Relaxed surfaces of MgZnO2 (Pmc21)

Miller indices refer to the conventional cell with roughly a = 3.3 Å, b = 5.7 Å, c = 5.2 Å. A slab's termination, or an adsorbate's site, needn't be the most stable one. Unless it was free, the lattice is the bulk crystal's, which may come from another functional.

A (010) slab (6 Mg, 12 O and 6 Zn atoms), relaxed in r2SCAN+rVV10:
24
Lattice="3.258 0 0 0 5.135 0 0 0 29.2564" pbc="T T F"
O 1.629 4.536 7.21
Zn 1.629 2.722 7.463
Mg 0 5.129 7.999
O 0 1.949 8.129
O 0 4.524 9.93
Mg 0 2.558 10.034
O 1.629 1.96 10.904
Zn 1.629 5.106 10.866
Zn 1.629 2.551 12.781
O 1.629 4.531 12.756
O 0 1.953 13.719
Mg 0 5.116 13.661
O 0 4.52 15.537
Mg 0 2.548 15.595
O 1.629 1.963 16.5
Zn 1.629 5.118 16.476
Zn 1.629 2.539 18.39
O 1.629 4.528 18.353
Mg 0 5.126 19.223
O 0 1.957 19.326
O 0 4.516 21.127
Mg 0 2.561 21.258
Zn 1.629 0.155 21.794
O 1.629 1.969 22.047

A (110) slab (8 Mg, 16 O and 8 Zn atoms), relaxed in r2SCAN+rVV10:
32
Lattice="5.135 0 0 0 6.4812 0 0 0 23.7306" pbc="T T F"
O 1.965 2.425 7.211
O 1.955 5.679 7.213
Mg 0.086 5.641 7.322
Zn 0.149 2.414 7.532
Mg 2.559 0.808 8.05
Zn 2.529 4.058 8.035
O 4.517 0.768 8.107
O 4.523 4.051 8.137
Zn 0.001 0.784 10.037
O 1.967 0.792 9.96
Mg 5.116 4.031 10.032
O 1.946 4.052 10.004
Zn 2.541 2.414 10.889
O 4.528 2.407 10.936
O 4.514 5.648 10.94
Mg 2.543 5.674 10.917
O 1.946 2.401 12.791
Mg 5.11 2.375 12.813
O 1.961 5.642 12.794
Zn 5.108 5.636 12.841
Zn 2.568 0.784 13.693
Mg 2.548 4.019 13.698
O 4.514 3.997 13.727
O 4.534 0.776 13.771
O 1.95 0.8 15.623
O 1.956 3.998 15.593
Mg 5.127 0.76 15.681
Zn 5.097 3.991 15.696
Zn 2.717 5.635 16.199
Mg 2.653 2.408 16.408
O 4.522 2.371 16.517
O 4.532 5.624 16.52

A (120) slab (10 Mg, 20 O and 10 Zn atoms), relaxed in r2SCAN+rVV10:
40
Lattice="5.135 0 0 0 8.5936 0 0 0 24.2665" pbc="T T F"
O 1.944 7.931 7.173
Mg 0.068 7.816 7.258
O 4.508 6.099 7.585
Zn 2.666 6.311 7.764
O 1.947 2.443 8.246
Mg 2.549 0.636 8.48
O 4.519 0.56 8.504
Zn 0.119 2.327 8.538
Mg 5.122 5.45 9.283
O 1.949 5.5 9.372
Zn 2.546 3.637 9.608
O 4.519 3.64 9.698
Zn 5.13 8.523 10.338
O 1.976 8.568 10.294
O 4.529 6.696 10.727
Mg 2.552 6.755 10.766
O 1.947 3.045 11.431
Mg 5.116 3.023 11.459
Zn 2.544 1.193 11.73
O 4.535 1.173 11.738
O 1.968 6.132 12.528
Zn 5.112 6.112 12.536
Mg 2.549 4.283 12.807
O 4.514 4.261 12.836
O 1.962 0.61 13.539
Mg 5.12 0.551 13.501
Zn 2.562 7.376 13.928
O 4.543 7.332 13.972
O 1.951 3.666 14.569
Zn 5.113 3.669 14.659
O 4.517 1.806 14.895
Mg 2.554 1.856 14.984
Zn 2.687 4.979 15.728
O 1.952 6.746 15.762
Mg 5.116 6.67 15.786
O 4.514 4.863 16.02
Zn 0.098 0.994 16.503
O 1.941 1.207 16.681
Mg 2.635 8.084 17.009
O 4.511 7.969 17.093

A (130) slab (14 Mg, 28 O and 14 Zn atoms), relaxed in r2SCAN+rVV10:
56
Lattice="5.135 0 0 0 11.266 0 0 0 25.7006" pbc="T T F"
O 4.514 8.923 7.191
Mg 0.071 10.668 7.216
O 1.946 10.79 7.159
Zn 2.68 9.096 7.417
O 4.52 0.485 8.686
Mg 2.55 0.559 8.682
Mg 5.117 7.872 8.685
O 1.946 2.376 8.812
O 1.945 7.946 8.808
O 4.52 6.069 8.89
Zn 0.115 2.212 9.07
Zn 2.694 6.204 9.108
Zn 5.123 10.745 10.342
O 1.971 10.802 10.316
Zn 2.549 3.276 10.381
Mg 5.123 5.133 10.436
Mg 2.547 8.937 10.443
O 4.528 8.876 10.363
O 4.519 3.271 10.468
O 1.947 5.158 10.529
O 4.531 0.439 11.955
Zn 2.54 0.454 11.961
O 1.945 2.332 12.041
Zn 5.108 7.941 12.009
O 1.966 7.965 12.042
Mg 5.115 2.305 12.063
O 4.524 6.056 12.096
Mg 2.551 6.1 12.154
Mg 5.119 10.739 13.547
Mg 2.547 3.268 13.638
O 1.956 10.783 13.605
O 4.513 3.241 13.659
O 1.964 5.134 13.746
Zn 5.107 5.119 13.74
Zn 2.541 8.898 13.692
O 4.534 8.874 13.659
O 4.514 0.414 15.172
O 1.951 2.302 15.232
Mg 2.556 0.44 15.265
Zn 5.116 2.297 15.32
Mg 5.115 7.902 15.258
O 1.96 7.963 15.338
O 4.539 6.037 15.385
Zn 2.556 6.094 15.359
Zn 2.683 3.36 16.631
Zn 0.126 10.635 16.593
O 1.953 10.77 16.81
O 4.513 3.197 16.889
O 4.512 8.893 16.892
Mg 5.117 5.014 17.018
O 1.952 5.088 17.015
Mg 2.549 8.966 17.016
Zn 0.113 7.743 18.284
O 4.514 6.049 18.541
Mg 2.638 6.171 18.484
O 1.946 7.916 18.51

A (130) slab (14 Mg, 28 O and 14 Zn atoms), relaxed in r2SCAN+rVV10:
56
Lattice="5.135 0 0 0 11.266 0 0 0 24.0803" pbc="T T F"
O 4.518 3.224 7.153
O 1.942 5.149 7.186
O 4.509 8.952 7.201
O 1.944 10.845 7.203
Mg 2.637 3.395 7.293
Mg 0.06 10.708 7.264
Zn 0.102 4.941 7.426
Zn 2.668 9.126 7.422
Zn 2.55 6.108 8.742
Mg 5.121 7.943 8.719
Mg 2.551 0.499 8.801
O 4.522 0.457 8.779
Zn 5.118 2.328 8.78
O 1.967 2.358 8.779
O 4.529 6.081 8.808
O 1.952 7.983 8.816
Zn 2.553 3.297 10.418
O 4.537 3.28 10.419
Mg 5.121 5.15 10.435
O 1.96 5.178 10.434
O 4.531 8.869 10.392
O 1.973 10.777 10.406
Zn 5.123 10.755 10.408
Mg 2.555 8.906 10.455
Zn 2.552 0.439 12.038
O 4.535 0.437 12.024
O 1.956 2.324 12.028
Mg 5.119 2.303 12.011
Zn 5.119 7.96 12.042
Mg 2.551 6.096 12.069
O 4.524 6.075 12.052
O 1.968 7.962 12.057
Mg 2.554 3.25 13.645
O 4.528 3.221 13.646
Mg 5.123 10.759 13.625
O 1.97 5.119 13.661
Zn 5.12 5.102 13.662
Zn 2.555 8.911 13.672
O 4.54 8.889 13.675
O 1.964 10.796 13.689
O 4.52 0.417 15.264
O 1.962 2.318 15.272
Zn 5.117 2.291 15.339
O 4.535 6.041 15.301
Zn 2.551 6.071 15.3
O 1.955 7.942 15.301
Mg 5.118 7.9 15.279
Mg 2.553 0.456 15.361
Zn 2.67 3.459 16.654
Zn 0.101 10.539 16.659
Mg 0.069 5.004 16.787
Mg 2.628 8.958 16.816
O 4.51 3.25 16.894
O 1.951 5.175 16.928
O 4.512 8.82 16.877
O 1.942 10.714 16.879

A (010) slab (8 Mg, 16 O and 8 Zn atoms), relaxed in r2SCAN+rVV10 with the first 12 atoms held:
32
Lattice="3.258 0 0 0 5.135 0 0 0 34.8593" pbc="T T F"
O 0 1.97 13.71
Mg 0 5.132 13.672
O 0 4.537 15.546
Mg 0 2.565 15.584
O 1.629 1.979 16.491
Zn 1.629 5.131 16.494
Zn 1.629 2.563 18.366
O 1.629 4.546 18.368
O 0 1.97 19.313
Mg 0 5.132 19.275
O 0 4.537 21.149
Mg 0 2.565 21.187
O 1.629 4.544 7.212
Zn 1.629 2.729 7.461
Mg 0 0.002 8.002
O 0 1.957 8.129
O 0 4.535 9.934
Mg 0 2.569 10.031
O 1.629 1.972 10.901
Zn 1.629 5.118 10.871
Zn 1.629 2.567 12.774
O 1.629 4.547 12.763
Zn 1.629 0 22.085
O 1.629 1.979 22.096
Zn 1.629 2.55 23.989
O 1.629 4.539 23.959
Mg 0 0.001 24.828
O 0 1.967 24.925
O 0 4.524 26.731
Mg 0 2.569 26.858
Zn 1.629 0.161 27.399
O 1.629 1.977 27.647
